Relaxed structures from a DFT study of gaseous Si(iBu)F3; name: trifluoro(isobutyl)silane

They can include metastable forms and fragments. An ion may have rearranged or come apart. Learned potentials proposed many of the starting structures.

The neutral form of Si(iBu)F3 (4 C, 3 F, 9 H and 1 Si atoms, singlet), relaxed in ωB97X-D3(BJ):
17
pbc="F F F"
Si -1.504 -1.116 -1.259
C 0.771 0.813 1.72
C 0.497 -0.039 0.478
C 1.309 0.46 -0.721
C -1.014 -0.073 0.171
H 0.21 0.444 2.594
H 1.842 0.807 1.977
H 0.473 1.861 1.547
H 0.816 -1.073 0.697
H 1.204 -0.198 -1.598
H 0.984 1.471 -1.021
H 2.381 0.511 -0.473
H -1.389 0.951 -0.012
H -1.572 -0.447 1.048
F -3.054 -1.45 -1.221
F -0.728 -2.499 -1.266
F -1.226 -0.424 -2.659

The cation of Si(iBu)F3 (4 C, 3 F, 9 H and 1 Si atoms, charge +1, doublet), relaxed in ωB97X-D3(BJ):
17
pbc="F F F"
Si -1.433 0.697 1.327
C 1.158 0.931 -0.92
C 0.344 -0.296 -0.587
C 1.04 -1.373 0.21
C -1.149 -0.137 -0.422
H 1.496 1.416 0.013
H 0.597 1.664 -1.517
H 2.069 0.643 -1.468
H 0.037 -0.781 -1.607
H 0.395 -2.24 0.406
H 1.382 -0.958 1.174
H 1.944 -1.711 -0.32
H -1.726 -1.072 -0.319
H -1.635 0.578 -1.106
F -2.979 0.846 1.424
F -0.848 -0.272 2.398
F -0.691 2.067 1.314

The anion of Si(iBu)F3 (4 C, 3 F, 9 H and 1 Si atoms, charge -1, doublet), relaxed in ωB97X-D3(BJ):
17
pbc="F F F"
Si -1.891 -1.404 -0.568
C 1.123 1.031 1.346
C 0.558 -0.024 0.384
C 1.137 0.17 -1.021
C -0.976 -0.011 0.367
H 0.75 0.876 2.373
H 2.228 1.005 1.378
H 0.82 2.046 1.032
H 0.883 -1.018 0.74
H 0.776 -0.612 -1.703
H 0.826 1.147 -1.435
H 2.242 0.145 -1.007
H -1.34 0.943 -0.062
H -1.358 -0.03 1.405
F -3.423 -0.656 -0.453
F -0.615 -2.544 -0.596
F -1.738 -1.064 -2.181
